Relaxed structures: amorphous SiO2/HfO2 with an oxide layer of 50% Ga and 50% Pr

Each slab has the added oxide between SiO2 below and HfO2 above. Learned potentials melted, quenched and relaxed it. DFT then relaxed only its middle, for up to 12 steps.

A slab (Ga4Hf24O108Pr4Si24), relaxed in r2SCAN:
164
Lattice="10.5 0 0 0 10.5 0 0 0 29" pbc="T T F"
O 4.016 4.548 5.466
O 9.2 5.596 5.538
O 5.059 8.904 5.547
O 1.372 5.433 5.585
O 3.246 7.139 5.646
O 6.581 5.103 5.672
O 7.426 7.683 5.711
O 5.934 2.507 5.83
O 7.062 10.428 5.784
O 8.515 2.015 5.933
O 2.529 9.743 5.924
O 0.161 3.307 6.106
Si 5.436 4.038 6.138
Si 2.9 5.617 6.053
Si 7.759 6.128 6.12
O 0.315 0.647 6.236
Si 3.629 8.592 6.218
Si 6.535 8.962 6.213
Si 0.003 4.905 6.259
Si 7.073 1.446 6.364
Si 9.963 1.967 6.636
Si 1.467 10.311 7.009
O 2.956 5.472 7.679
O 7.894 6.068 7.731
O 0.84 8.974 7.728
O 5.168 4.098 7.753
O 10.377 5.223 7.858
O 3.792 8.636 7.853
O 6.391 8.9 7.852
O 7.075 1.338 7.982
O 2.117 0.875 8.083
O 5.305 6.587 8.212
O 8.888 9.977 8.215
O 9.82 1.981 8.256
Si 4.356 5.309 8.477
O 4.625 1.343 8.562
Si 5.158 8.145 8.595
Si 9.157 5.873 8.711
Si 10.072 8.958 8.704
O 9.714 7.455 9.062
Si 9.368 0.726 9.188
Si 6.069 1.364 9.246
Si 3.179 1.049 9.287
O 10.485 10.101 9.899
O 4.142 5.093 10.039
O 2.831 2.422 10.137
O 6.261 2.727 10.126
O 6.237 0.127 10.242
O 8.821 5.451 10.225
O 5.152 8.399 10.158
O 3.044 10.383 10.375
O 8.611 1.292 10.467
O 7.584 8.246 10.68
Si 6.337 9.207 11.089
Ga 8.681 6.977 11.243
Si 4.254 5.094 11.634
Si 3.13 2.537 11.721
Si 6.035 2.867 11.719
Pr 1.465 9.779 11.835
Si 8.241 0.961 12.022
O 10.301 7.796 12.023
O 4.662 2.055 12.094
O 5.717 4.448 12.09
O 3.084 4.104 12.18
O 3.972 6.561 12.191
O 7.383 10.14 12.334
O 7.343 2.274 12.504
O 5.474 8.848 12.511
O 2.021 1.721 12.569
O 9.709 0.735 12.718
O 8.274 6.811 13.188
Si 4.467 7.741 13.168
Si 9.697 7.575 13.529
O 3.16 8.639 13.576
O 1.047 10.169 14.123
Si 9.923 0.168 14.294
O 5.418 7.125 14.315
O 9.389 9 14.252
Ga 1.735 1.992 14.369
O 0.094 6.598 14.453
Pr 6.773 9.241 14.624
O 8.366 0.481 14.901
O 0.05 1.593 15.08
Pr 6.999 5.599 15.108
O 3.091 1.202 15.253
O 1.509 3.671 15.271
O 8.595 3.704 15.34
Hf 2.805 9.762 15.319
O 4.746 4.361 15.444
Ga 7.864 2.046 15.666
O 4.63 9.14 15.943
O 6.122 1.865 15.998
Ga 3.017 4.405 15.965
O 7.821 7.643 16.16
O 1.435 8.483 16.201
Hf 0.67 6.626 16.298
Hf 10.278 3.122 16.525
O 2.456 5.965 16.806
Hf 5.337 3.261 17.101
O 8.889 1.887 17.233
O 10.167 5.055 17.25
O 6.651 4.698 17.423
O 2.864 10.193 17.538
O 9.928 9.951 17.644
O 3.352 3.744 17.722
O 6.575 9.702 17.703
Hf 8.343 8.667 17.85
Hf 4.582 8.887 17.949
O 10.427 7.455 18.08
Hf 1.275 9.078 18.183
O 0.674 2.312 18.257
O 5.155 7.008 18.311
O 5.159 1.997 18.668
O 2.747 7.786 18.771
Hf 3.095 5.776 18.921
Hf 9.714 1.045 19.029
Pr 2.846 1.611 19.039
O 8.097 7.09 19.031
Hf 6.526 5.757 19.138
Hf 6.572 0.704 19.243
Hf 9.835 5.779 19.168
O 8.048 1.94 19.561
O 1.281 5.102 19.578
O 8.278 9.892 19.632
O 4.787 9.999 19.64
O 8.27 4.688 19.673
O 4.741 4.826 19.679
O 1.113 10.376 19.672
O 2.976 0.768 21.302
O 6.479 0.767 21.3
O 9.975 0.768 21.305
O 2.977 6.016 21.291
O 6.479 6.017 21.29
O 9.977 6.016 21.289
O 2.977 3.487 21.489
O 6.474 3.488 21.49
O 9.975 3.489 21.491
O 2.977 8.742 21.494
O 6.475 8.741 21.494
O 9.977 8.741 21.495
Hf 1.227 4.602 21.771
Hf 4.726 4.601 21.774
Hf 8.225 4.603 21.772
Hf 1.227 9.856 21.787
Hf 4.727 9.854 21.784
Hf 8.226 9.855 21.785
Hf 2.976 2.019 22.884
Hf 6.476 2.017 22.883
Hf 9.975 2.02 22.886
Hf 2.976 7.263 22.876
Hf 6.475 7.264 22.876
Hf 9.976 7.263 22.877
O 1.226 5.968 23.246
O 4.727 5.968 23.247
O 8.229 5.969 23.247
O 1.227 0.722 23.261
O 4.73 0.72 23.258
O 8.224 0.722 23.261
O 1.226 3.164 23.301
O 4.724 3.162 23.305
O 8.224 3.164 23.302
O 1.226 8.408 23.305
O 4.725 8.408 23.306
O 8.224 8.409 23.305

A slab (Ga4Hf24O108Pr4Si24), relaxed in r2SCAN:
164
Lattice="10.5 0 0 0 10.5 0 0 0 29" pbc="T T F"
O 6.726 3.791 5.115
O 4.233 2.712 5.185
O 1.91 1.123 5.574
O 9.252 4.657 5.611
Si 5.255 3.833 5.8
O 4.84 5.424 5.779
O 0.233 6.815 5.928
O 0.331 9.541 5.95
Si 3.357 1.663 6.101
Si 7.985 3.82 6.143
O 4.16 0.255 6.329
O 8.543 8.26 6.404
O 8.288 2.269 6.461
Si 10.364 5.351 6.566
Si 10.164 8.204 6.563
Si 1.011 0.326 6.676
O 1.026 4.237 6.709
O 6.202 9.382 6.803
O 4.175 7.852 6.935
Si 4.406 6.244 7.145
Si 4.647 9.438 7.182
O 10.489 1.35 7.381
O 2.946 2.609 7.382
O 5.408 3.419 7.397
O 7.623 4.59 7.533
O 3.037 5.492 7.535
Si 7.622 9.087 7.457
Si 8.918 1.454 7.7
Si 2.288 4.052 7.71
O 8.337 10.475 7.793
O 1.908 10.267 7.9
O 9.9 5.67 8.099
O 10.433 8.205 8.177
Si 6.268 4.406 8.386
O 5.475 5.844 8.353
O 4.267 9.809 8.723
O 7.386 8.302 8.842
O 8.599 2.178 9.097
Si 10.288 6.881 9.104
O 1.75 3.946 9.223
Si 2.808 10.289 9.203
O 6.605 3.737 9.819
O 2.957 1.235 9.915
O 1.137 6.447 9.882
O 9.198 7.19 10.268
O 2.298 9.218 10.295
Si 7.842 2.823 10.374
Si 1.694 5.025 10.427
Si 7.866 8.12 10.382
O 8.091 9.607 10.951
O 3.124 5.17 11.077
O 4.398 7.774 11.171
O 7.293 1.618 11.341
O 8.746 3.711 11.395
Si 3.315 1.271 11.495
O 6.924 7.445 11.485
Si 3.285 8.887 11.549
O 0.704 4.432 11.558
O 9.782 0.747 11.752
Si 8.203 0.352 11.938
O 4.364 2.435 11.889
O 4.022 10.353 11.897
Ga 4.211 4.277 12.145
O 5.616 5.39 12.107
Si 5.498 7 12.121
O 1.891 1.416 12.262
Si 9.96 4.005 12.43
Si 0.427 1.1 12.832
O 2.399 8.473 12.797
O 10.38 2.612 13.322
O 7.646 0.218 13.451
O 5.125 7.509 13.644
O 9.693 4.905 13.732
Pr 5.964 2.055 13.914
O 0.386 0.035 14.01
O 4.179 3.922 14.022
O 2.418 6.004 13.956
Ga 3.368 7.654 14.116
Si 3.084 4.811 14.848
O 7.99 2.64 14.994
O 1.81 3.833 15.238
Pr 0.445 6.71 15.188
Hf 9.777 3.287 15.301
O 2.355 8.384 15.47
O 2.667 1.018 15.634
Hf 1.354 10.083 15.731
Pr 8.117 0.236 15.865
O 5.843 1.13 15.904
O 3.709 5.535 16.115
O 10.187 8.73 16.145
O 10.288 1.483 16.198
O 10.011 4.973 16.299
Ga 2.437 2.583 16.439
O 3.896 2.873 17.522
Pr 5.228 4.939 17.693
O 6.692 10.128 17.848
O 6.541 3.018 17.896
O 1.32 3.059 17.909
O 1.099 6.708 17.875
O 1.3 10.213 17.878
Hf 5.286 1.322 17.959
O 9.245 3.204 18.022
O 9.055 6.767 17.99
O 6.189 7.081 17.953
O 4.156 10.054 17.991
O 9.242 10.29 18.031
Hf 10.197 5.044 18.325
Hf 10.248 8.439 18.267
Hf 10.351 1.5 18.381
Ga 5.277 8.628 18.444
O 3.509 4.989 19.272
O 3.622 8.137 19.364
Hf 2.645 10.11 19.418
Hf 2.617 3.13 19.493
Hf 7.711 3.223 19.501
Hf 2.341 6.627 19.505
Hf 7.594 6.766 19.478
O 3.67 1.422 19.563
Hf 7.787 10.251 19.557
O 8.787 5.012 19.737
O 8.896 1.503 19.826
O 8.844 8.474 19.756
O 1.16 1.443 19.944
O 6.333 1.377 19.873
O 1.041 4.905 19.928
O 6.341 4.977 19.902
O 1.104 8.465 19.894
O 6.33 8.575 20.01
O 2.235 3.208 21.6
O 7.485 3.21 21.599
O 2.232 6.698 21.601
O 7.484 6.701 21.601
O 2.231 10.199 21.597
O 7.48 10.204 21.596
O 4.957 3.201 21.8
O 10.206 3.202 21.794
O 4.955 6.699 21.801
O 10.205 6.701 21.797
O 4.952 10.197 21.794
O 10.204 10.202 21.788
Hf 6.066 1.448 22.081
Hf 0.818 1.452 22.08
Hf 0.821 4.951 22.084
Hf 6.071 4.95 22.088
Hf 6.066 8.448 22.084
Hf 0.817 8.451 22.08
Hf 3.482 3.198 23.187
Hf 8.733 3.2 23.184
Hf 3.481 6.696 23.189
Hf 8.733 6.701 23.186
Hf 3.48 10.195 23.184
Hf 8.732 10.201 23.18
O 4.625 1.443 23.607
O 9.877 1.448 23.605
O 2.184 1.452 23.554
O 7.435 1.454 23.553
O 4.63 4.946 23.613
O 9.88 4.949 23.607
O 2.188 4.951 23.562
O 7.439 4.954 23.563
O 2.184 8.448 23.556
O 4.626 8.448 23.611
O 7.436 8.455 23.555
O 9.877 8.454 23.606

A slab (Ga4Hf24O108Pr4Si24), relaxed in r2SCAN:
164
Lattice="10.5 0 0 0 10.5 0 0 0 30" pbc="T T F"
O 2.177 1.953 5.494
O 4.917 3.121 5.756
O 10.025 1.533 5.912
O 7.594 2.522 6.008
O 1.139 9.95 6.014
O 7.888 10.375 6.141
Si 1.027 1.058 6.272
Si 3.613 2.255 6.267
O 4.228 0.771 6.441
O 7.317 7.693 6.538
Si 8.544 1.323 6.557
Si 6.32 3.353 6.593
O 6.665 4.953 6.601
O 0.892 7.412 6.753
O 9.104 5.886 6.874
O 3.289 8.769 6.892
O 0.946 4.78 7.095
Si 1.653 8.799 7.061
Si 7.343 9.203 7.141
Si 7.544 6.204 7.181
Si 0.102 6.146 7.403
Si 4.272 9.977 7.411
O 5.803 9.532 7.533
O 3.107 3.1 7.567
O 1.308 1.248 7.878
O 6.145 2.661 8.072
Si 2.081 4.221 8.102
O 8.712 1.345 8.201
O 8.376 9.32 8.421
O 3.034 5.487 8.458
O 1.35 9.315 8.603
O 3.615 0.023 8.796
O 7.179 6.339 8.76
Si 2.012 0.276 8.989
O 10.498 6.438 8.982
Si 8.544 0.18 9.325
O 1.232 3.767 9.472
Si 6.207 2.049 9.617
O 7.008 0.622 9.797
O 4.829 6.848 9.871
O 4.652 2.067 10.044
Si 3.455 6.002 9.952
Si 6.417 6.685 10.113
O 9.184 4.065 10.305
O 2.097 0.963 10.437
Si 0.649 6.876 10.4
O 2.276 7.103 10.424
O 9.662 0.058 10.455
Si 0.257 4.023 10.744
O 6.954 2.923 10.775
O 6.991 8.023 10.789
O 3.512 4.758 10.929
O 6.798 5.417 11.025
O 10.321 8.066 11.03
Si 3.597 1.383 11.066
Si 7.822 4.192 11.191
O 0.471 5.559 11.379
O 4.336 0.025 11.582
Si 9.96 9.507 11.707
O 0.443 3.254 12.155
O 3.223 2.333 12.289
Si 7.231 8.378 12.36
O 8.521 9.355 12.463
Ga 3.919 4.255 12.627
O 0.698 9.951 12.587
O 8.273 4.354 12.784
O 5.827 8.978 12.901
O 4.445 6.163 13.092
O 7.639 6.984 13.071
Si 5.056 10.437 13.061
Pr 3.013 7.997 13.233
O 6.109 0.998 13.525
Pr 1.193 1.467 13.67
Hf 0.634 4.813 13.696
O 5.061 3.592 13.93
O 2.509 4.157 13.905
Si 8.124 5.676 13.851
O 1.326 6.646 13.918
O 3.69 10.263 13.97
O 9.214 1.347 14.439
O 9.534 5.831 14.566
Ga 5.443 6.125 14.628
Pr 7.1 2.586 14.728
O 7.03 5.142 14.89
O 6.044 7.722 15.196
O 0.44 3.6 15.3
Hf 3.702 3.468 15.475
O 2.801 8.261 15.489
O 0.783 9.913 15.518
O 2.526 1.765 15.674
Hf 9.411 0.097 15.896
O 4.332 5.431 15.882
O 8.647 8.756 15.936
Pr 0.525 7.565 15.981
Hf 3.116 10.132 16.017
O 5.252 2.54 16.438
O 5.007 9.979 16.451
Hf 6.563 8.775 16.652
O 7.632 0.36 17.042
O 0.012 1.233 17.236
Hf 0.995 3.052 17.203
O 7.519 3.384 17.181
O 2.713 4.135 17.236
O 9.267 6.695 17.686
Si 5.995 3.106 17.766
Hf 3.891 5.784 17.799
O 2.237 6.975 17.909
O 5.554 7.344 17.881
O 2.528 10.405 18.038
Hf 8.433 4.953 18.116
O 10.095 4.053 18.16
O 5.471 4.51 18.326
Hf 7.427 0.403 19.026
Hf 0.66 0.491 19.002
O 6.007 2.029 19.003
O 1.789 2.195 19.059
O 5.582 9.899 19.147
O 7.818 8.872 19.245
O 0.435 8.912 19.316
Ga 3.839 10.428 19.315
O 9.228 1.287 19.453
Hf 9.357 7.557 19.547
Ga 1.959 7.561 19.662
O 7.845 5.965 19.768
Hf 5.386 7.928 19.756
O 4.083 6.201 19.85
O 0.485 6.284 19.928
O 3.514 8.683 19.932
O 7.523 3.544 20.707
O 3.986 3.537 20.764
O 3.896 0.977 20.856
O 0.431 3.528 20.864
O 0.65 0.947 20.994
O 7.299 1.02 21.026
Hf 2.212 2.603 21.142
Hf 9.234 2.529 21.196
Hf 5.737 2.608 21.162
O 2.218 7.001 21.581
O 5.72 7 21.575
O 9.232 6.997 21.579
Hf 0.49 5.463 21.779
Hf 3.99 5.466 21.777
Hf 7.495 5.464 21.777
O 5.728 9.572 22.245
O 2.239 4.478 22.276
O 5.74 4.48 22.274
O 9.238 4.473 22.285
O 2.223 9.571 22.257
O 9.223 9.567 22.26
Hf 0.469 0.17 22.805
Hf 3.97 0.172 22.794
Hf 7.471 0.171 22.806
O 2.229 1.508 22.959
O 5.727 1.507 22.962
O 9.23 1.504 22.977
Hf 2.226 7.903 23.386
Hf 5.726 7.908 23.381
Hf 9.229 7.9 23.387
O 0.48 6.649 23.524
O 3.979 6.653 23.518
O 7.48 6.655 23.515
O 0.475 9.089 24.106
O 3.982 9.094 24.097
O 7.469 9.092 24.106

A slab (Ga4Hf24O108Pr4Si24), relaxed in r2SCAN:
164
Lattice="10.5 0 0 0 10.5 0 0 0 29" pbc="T T F"
O 7.251 0.693 5.389
O 0.292 7.362 5.42
O 4.544 0.043 5.473
O 1.915 9.595 5.544
O 9.718 9.804 5.505
O 3.735 7.748 5.614
O 0.119 4.393 5.837
O 5.562 2.706 5.862
Si 5.759 1.071 6.026
Si 0.486 8.895 5.989
Si 3.477 9.357 5.995
Si 8.717 0.44 6.121
O 9.642 1.796 6.119
O 4.323 5.068 6.119
Si 0.344 5.976 6.316
Si 3.5 6.407 6.576
Si 5.507 4.121 6.734
Si 10.071 3.192 6.831
O 1.92 6.02 6.794
O 6.832 5.11 6.866
O 9.479 6.137 7.246
O 5.866 0.78 7.622
O 8.721 3.647 7.596
O 0.529 8.757 7.623
O 3.595 9.379 7.623
O 8.28 10.356 7.592
Si 8.234 5.179 7.733
O 0.654 3.058 8.048
O 4.152 6.838 8.003
O 6.113 8.684 8.009
O 5.189 3.599 8.242
Si 6.819 10.139 8.275
Si 4.563 8.34 8.427
O 0.574 0.648 8.619
Si 0.458 9.596 8.995
O 7.742 5.782 9.14
Si 0.509 2.093 9.315
O 9.486 2.265 9.82
O 9.55 9.435 9.753
Si 5.361 3.515 9.862
O 6.707 10.373 9.875
O 4.296 8.592 9.989
O 1.457 8.763 10.063
O 4.436 2.213 10.24
O 6.963 3.175 10.247
O 1.672 2.377 10.409
Si 8.311 6.058 10.621
Si 8.494 3.141 10.727
O 4.794 4.742 10.709
O 9.341 7.248 10.762
O 9.143 4.65 10.937
Si 3.104 1.937 11.091
O 3.029 0.317 11.203
Si 9.302 8.906 11.285
Si 3.833 9.432 11.288
Si 1.5 7.846 11.44
O 1.723 6.274 11.512
Si 6.673 10.04 11.463
O 7.097 6.064 11.689
O 7.702 8.829 11.725
O 9.565 10.466 11.963
O 5.214 9.657 12.088
O 8.919 2.59 12.209
O 2.932 8.384 12.163
O 7.096 0.867 12.257
Pr 3.908 5.845 12.444
O 0.211 8.402 12.361
O 3.238 2.726 12.507
Si 8.65 1.042 12.702
Pr 10.196 4.512 13.284
Si 7.318 6.068 13.328
O 8.774 6.773 13.506
O 7.713 4.568 13.856
O 5.85 6.505 13.863
Si 2.901 2.936 14.122
Ga 10.198 7.73 14.118
O 8.898 1.079 14.248
O 1.3 2.609 14.195
O 2.985 4.577 14.316
O 0.829 6.316 14.348
O 6.665 9.903 14.94
O 3.927 2.091 15.034
O 3.67 7.012 15.182
O 9.665 3.775 15.375
Pr 4.428 9.536 15.394
Ga 2.189 6.001 15.533
O 2.09 9.64 15.531
O 9.791 8.547 15.668
Ga 0.399 2.503 15.827
Hf 7.96 0.418 15.853
Hf 7.772 4.217 15.93
O 5.645 4.237 15.974
Hf 5.379 6.26 16.036
O 7.394 6.293 16.016
O 7.144 2.212 16.332
O 10.069 1.001 16.404
Ga 5.162 2.421 16.453
Hf 0.614 9.826 16.676
O 5.419 8.073 17.034
O 5.021 0.54 17.054
O 1.565 3.017 17.097
O 1.549 5.965 17.221
Pr 8.778 7.39 17.608
O 8.489 9.835 17.61
O 8.626 4.933 17.657
O 4.873 5.81 18.039
O 1.602 0.492 18.08
O 4.795 2.696 18.287
O 0.609 8.646 18.421
Hf 1.483 2.445 18.922
Hf 4.937 0.631 19.035
Hf 5.109 7.781 18.983
O 3.726 9.367 19.084
Hf 1.501 5.649 19.151
O 6.354 9.539 19.264
Hf 8.165 0.189 19.376
O 0.107 3.861 19.407
O 2.755 4.059 19.407
Hf 4.917 4.37 19.372
Hf 1.851 9.737 19.522
O 6.826 4.054 19.646
Hf 8.739 4.573 19.557
O 6.75 1.467 19.747
O 9.996 6.395 19.657
O 10.026 1.212 19.753
O 3.079 6.852 19.789
O 6.693 6.888 19.787
O 3.071 1.3 19.859
O 4.891 0.147 21.411
O 1.395 0.151 21.409
O 8.39 0.15 21.408
O 1.393 5.4 21.412
O 4.893 5.398 21.41
O 8.39 5.401 21.413
O 1.393 2.677 21.605
O 4.892 2.674 21.605
O 8.392 2.677 21.604
O 1.391 7.926 21.603
O 4.892 7.923 21.605
O 8.391 7.925 21.604
Hf 3.141 1.56 21.896
Hf 6.641 1.56 21.895
Hf 10.142 1.563 21.892
Hf 3.141 6.809 21.893
Hf 6.641 6.809 21.896
Hf 10.141 6.811 21.896
Hf 1.393 4.146 22.996
Hf 4.893 4.145 22.994
Hf 8.392 4.145 22.995
Hf 1.393 9.396 22.992
Hf 4.892 9.393 22.994
Hf 8.392 9.396 22.992
O 3.141 0.186 23.368
O 6.642 0.187 23.367
O 10.141 0.189 23.361
O 3.142 2.996 23.422
O 6.643 2.996 23.421
O 10.142 2.998 23.42
O 3.143 5.437 23.367
O 6.639 5.436 23.368
O 10.142 5.439 23.369
O 3.141 8.245 23.418
O 6.642 8.246 23.421
O 10.142 8.249 23.42

A slab (Ga4Hf24O108Pr4Si24), relaxed in r2SCAN:
164
Lattice="10.5 0 0 0 10.5 0 0 0 29" pbc="T T F"
O 6.674 5.241 5.364
O 9.338 4.465 5.505
O 5.724 2.921 5.609
O 8.583 6.984 5.594
O 5.652 0.36 5.738
O 3.814 4.537 5.82
O 0.122 8.522 5.836
O 7.84 9.416 5.832
O 0.932 2.723 5.881
Si 8.158 5.497 5.994
O 5.369 8.294 5.984
O 1.144 0.239 6.079
Si 5.435 4.437 6.063
O 3.397 1.702 6.172
O 3.029 6.829 6.201
Si 9.041 8.372 6.25
Si 5.002 1.686 6.355
Si 6.322 9.556 6.398
Si 0.051 3.935 6.459
Si 1.845 1.586 6.581
O 1.177 5.092 6.681
O 2.973 9.179 6.726
Si 1.333 9.261 6.683
Si 2.759 5.348 6.782
Si 4.019 7.942 6.816
O 5.596 4.886 7.625
O 8.157 5.403 7.622
O 5.412 1.902 7.9
O 9.838 3.473 7.854
O 8.956 8.503 7.872
O 6.14 9.698 8.016
O 1.737 1.59 8.201
O 0.969 8.95 8.239
O 4.577 7.365 8.253
O 3.217 5.222 8.365
Si 8.679 4.283 8.672
Si 4.744 5.787 8.678
O 9.903 0.354 8.934
Si 9.995 9.21 8.885
O 7.448 3.324 9.13
Si 6.321 2.203 9.197
Si 0.706 1.261 9.427
Si 6.252 9.956 9.625
O 7.077 0.848 9.675
O 9.319 4.926 10.029
O 4.913 5.493 10.22
O 10.013 8.334 10.21
O 0.163 2.481 10.278
O 1.537 0.287 10.448
O 5.416 2.675 10.44
O 7.038 8.773 10.354
O 4.966 10.2 10.65
O 7.467 6.372 10.954
Si 8.825 5.654 11.405
O 1.666 6.808 11.373
Si 0.368 7.755 11.463
Si 6.902 7.741 11.589
Si 4.896 5.695 11.807
Si 5.84 2.764 12
O 5.371 7.248 11.986
Si 1.484 10.438 12.017
O 9.774 6.745 12.106
Si 4.556 0.014 12.203
Pr 9.657 2.587 12.232
O 5.756 4.386 12.348
O 0.631 9.105 12.317
O 3.01 10.216 12.469
O 4.732 1.657 12.603
O 8.609 4.592 12.571
O 7.239 2.322 12.651
O 3.638 5.546 12.844
O 0.756 1.037 12.955
Ga 1.803 5.969 13.043
O 7.534 8.234 12.968
O 5.312 9.836 13.47
O 1.015 4.415 13.731
O 1.163 7.244 14.145
Ga 6.219 8.285 14.26
Pr 7.424 4.179 14.583
Ga 4.427 5.34 14.657
O 5.932 6.445 14.681
O 9.777 2.906 14.893
O 5.129 3.684 14.883
Pr 4.853 1.377 15.083
Si 0.151 4.278 15.123
O 9.561 5.541 15.2
Pr 0.495 0.597 15.262
O 2.929 5.761 15.511
Hf 10.379 7.41 15.497
O 2.534 2.012 15.607
O 9.503 9.176 15.612
O 2.18 9.536 15.587
O 6.63 9.182 15.79
O 6.999 2.147 15.87
O 0.853 4.316 16.672
O 1.153 7.488 17.121
Hf 8.002 9.249 17.153
O 3.998 0.592 17.346
O 9.254 0.661 17.288
O 9.07 7.278 17.339
Hf 2.487 5.798 17.373
Hf 2.561 9.257 17.403
Hf 2.538 2.209 17.526
O 3.748 7.513 17.46
O 1.37 0.509 17.55
Hf 7.812 2.123 17.626
O 3.551 4.012 17.551
O 8.517 4.15 17.581
O 6.871 0.214 18.127
Ga 7.82 6.052 18.077
O 6.854 7.882 18.306
O 6.101 5.503 18.372
O 0.972 2.541 18.836
O 6.186 2.535 18.762
Hf 10.224 4.107 18.813
O 0.983 5.708 18.949
Hf 5.059 7.429 18.943
Hf 10.428 0.513 18.963
Hf 5.156 0.643 18.986
Hf 4.897 4.044 19.007
Hf 10.464 7.555 18.952
O 1.206 9.149 19.083
O 9.16 9.292 19.308
O 3.759 2.209 19.434
O 9.054 2.233 19.435
O 3.781 5.808 19.445
O 4.185 9.306 19.356
O 8.993 5.863 19.511
O 4.999 0.528 21.08
O 10.251 0.537 21.085
O 4.993 4.031 21.075
O 10.245 4.045 21.082
O 5.001 7.527 21.083
O 10.253 7.551 21.092
O 2.47 0.535 21.277
O 7.72 0.535 21.281
O 2.464 4.035 21.268
O 7.717 4.041 21.275
O 2.471 7.537 21.28
O 7.723 7.54 21.287
Hf 3.581 2.285 21.557
Hf 8.83 2.29 21.562
Hf 3.584 5.784 21.558
Hf 8.835 5.79 21.571
Hf 3.586 9.285 21.564
Hf 8.839 9.29 21.576
Hf 0.997 0.538 22.67
Hf 6.246 0.533 22.668
Hf 0.996 4.038 22.665
Hf 6.242 4.034 22.663
Hf 1.002 7.54 22.675
Hf 6.247 7.532 22.672
O 4.945 2.285 23.034
O 10.196 2.297 23.036
O 4.949 5.777 23.037
O 10.204 5.794 23.045
O 4.95 9.281 23.041
O 2.14 2.289 23.087
O 7.387 2.286 23.087
O 2.146 5.784 23.086
O 7.392 5.783 23.096
O 2.146 9.29 23.092
O 7.392 9.286 23.098
O 10.202 9.298 23.056

A slab (Ga4Hf24O108Pr4Si24), relaxed in r2SCAN:
164
Lattice="10.5 0 0 0 10.5 0 0 0 29" pbc="T T F"
O 9.456 5.36 5.313
O 6.75 5.894 5.334
O 4.896 7.964 5.309
O 4.37 0.25 5.609
O 0.571 7.324 5.609
O 1.628 4.806 5.695
O 2.514 9.02 5.71
O 4.18 5.397 5.767
Si 5.356 6.507 5.928
Si 0.357 5.767 6.048
Si 4.083 9.208 6.033
O 6.089 2.103 6.076
O 3.513 2.834 6.054
Si 8.049 5.33 6.14
O 0.042 10.028 6.063
Si 1.043 8.726 6.27
Si 4.574 1.642 6.427
Si 3.06 4.377 6.368
O 7.927 3.803 6.648
O 8.487 1.21 6.845
Si 7.349 2.369 7.056
Si 9.803 0.37 7.267
O 8.207 6.273 7.46
O 5.62 6.753 7.51
O 4.476 9.098 7.614
O 0.142 5.611 7.669
O 1.114 8.47 7.862
O 4.504 1.344 8.032
O 0.369 1.413 7.972
O 2.906 4.525 7.991
Si 4.758 7.742 8.448
O 9.441 9.755 8.396
O 6.78 2.412 8.592
Si 9.351 6.058 8.574
O 3.315 7.041 8.614
Si 0.017 8.71 9.02
Si 2.863 5.606 9.206
Si 5.473 1.746 9.258
O 9.604 7.43 9.36
Si 0.712 1.727 9.529
O 0.998 3.297 9.586
O 9.384 4.958 9.83
O 2.029 0.874 9.946
O 5.384 7.969 9.9
O 1.429 5.767 9.975
O 5.975 0.462 10.107
O 4.778 2.82 10.208
O 6.478 4.945 10.232
Si 0.451 4.559 10.407
O 3.858 5.189 10.377
O 0.797 9.132 10.376
O 10.051 1.392 10.625
Si 5.125 4.294 10.787
Si 1.988 10.09 10.931
O 3.422 9.346 10.989
Ga 7.92 4.755 11.318
Si 4.709 8.42 11.304
O 8.075 2.963 11.473
Si 6.408 0.283 11.658
Si 8.965 1.699 11.806
O 8.017 0.364 11.93
O 0.281 4.25 11.942
O 5.983 9.227 12.013
O 1.663 0.144 12.424
O 5.223 4.186 12.395
O 4.455 7.237 12.35
O 5.601 1.296 12.556
O 8.051 5.961 12.598
O 9.646 1.903 13.312
Ga 0.345 3.325 13.483
Pr 6.695 7.359 13.624
Si 4.581 4.464 13.847
O 3.026 4.98 13.764
O 2.235 8.566 13.92
Si 2.179 10.178 13.883
Ga 3.633 7.119 14.111
Ga 5.198 1.456 14.281
O 3.463 0.569 14.431
O 1.751 2.788 14.52
O 5.279 5.794 14.497
O 4.729 8.578 14.627
O 10.459 4.725 14.719
O 4.704 3.131 14.766
O 1.14 0.067 15.129
O 6.427 0.527 15.311
Hf 1.901 4.695 15.54
Pr 8.852 1 15.605
O 2.657 6.556 15.609
O 6.948 8.287 15.915
Hf 2.394 1.552 16.105
Pr 1.181 8.226 16.118
O 9.414 8.823 16.069
O 7.791 3.238 16.247
Hf 5.263 9.454 16.222
Hf 9.316 4.529 16.417
O 10.406 2.755 16.561
Si 8.248 7.993 16.812
O 3.958 0.485 17.013
O 2.567 3.396 16.951
O 8.365 6.335 16.96
O 0.645 5.754 17.07
O 4.318 8.04 17.311
O 1.314 0.938 17.804
O 8.195 0.957 17.806
O 5.205 2.635 17.984
Hf 7.171 2.865 18.183
O 9.197 4.134 18.444
O 1.26 8.334 18.378
O 8.04 8.318 18.374
Hf 0.575 2.885 18.5
O 5.878 9.773 18.718
Hf 4.585 0.909 19.001
O 6.631 4.628 18.975
Hf 1.13 6.341 19.047
O 1.697 4.42 19.157
Hf 7.951 6.149 19.162
Hf 4.544 8.215 19.188
Pr 4.073 4.264 19.285
Hf 7.978 10.247 19.344
Hf 1.161 10.158 19.369
O 3.256 9.771 19.494
O 3.078 2.068 19.746
O 3.072 6.794 19.697
O 9.809 9.674 19.671
O 6.56 1.553 19.769
O 10.13 1.812 19.785
O 9.829 6.706 19.758
O 6.27 7.131 19.78
O 8.167 0.45 21.384
O 1.166 0.451 21.38
O 4.676 0.451 21.381
O 1.166 5.702 21.38
O 4.673 5.702 21.382
O 8.167 5.699 21.384
O 1.165 2.975 21.573
O 4.668 2.976 21.575
O 8.165 2.974 21.581
O 1.168 8.226 21.572
O 4.67 8.226 21.576
O 8.168 8.225 21.578
Hf 2.918 1.862 21.864
Hf 6.417 1.859 21.869
Hf 9.915 1.86 21.867
Hf 2.918 7.112 21.864
Hf 6.419 7.109 21.868
Hf 9.917 7.111 21.866
Hf 1.167 4.446 22.962
Hf 4.668 4.446 22.965
Hf 8.166 4.445 22.967
Hf 1.169 9.696 22.963
Hf 4.671 9.696 22.965
Hf 8.17 9.695 22.967
O 2.919 0.488 23.333
O 6.418 0.486 23.343
O 9.918 0.488 23.339
O 2.916 5.738 23.334
O 6.417 5.736 23.341
O 9.916 5.738 23.338
O 2.916 3.298 23.388
O 6.415 3.295 23.395
O 9.918 3.297 23.392
O 2.918 8.548 23.39
O 6.419 8.545 23.394
O 9.921 8.547 23.39
